Relaxed crystal structures

TiRu3Be8 (P3m1), relaxed in r2SCAN:
{"group": "P3m1", "cell": {"a": 4.34, "c": 7.11}, "sites": [["Ti", "1a", 0, 0, 0], ["Ru", "1a", 0, 0, 0.363], ["Ru", "1b", "1/3", "2/3", 0.4972], ["Ru", "1b", "1/3", "2/3", 0.8778], ["Be", "1c", "2/3", "1/3", 0.4335], ["Be", "1c", "2/3", "1/3", 0.931], ["Be", "3d", 0.4961, 0.5039, 0.1924], ["Be", "3d", 0.8347, 0.1653, 0.6775]]}
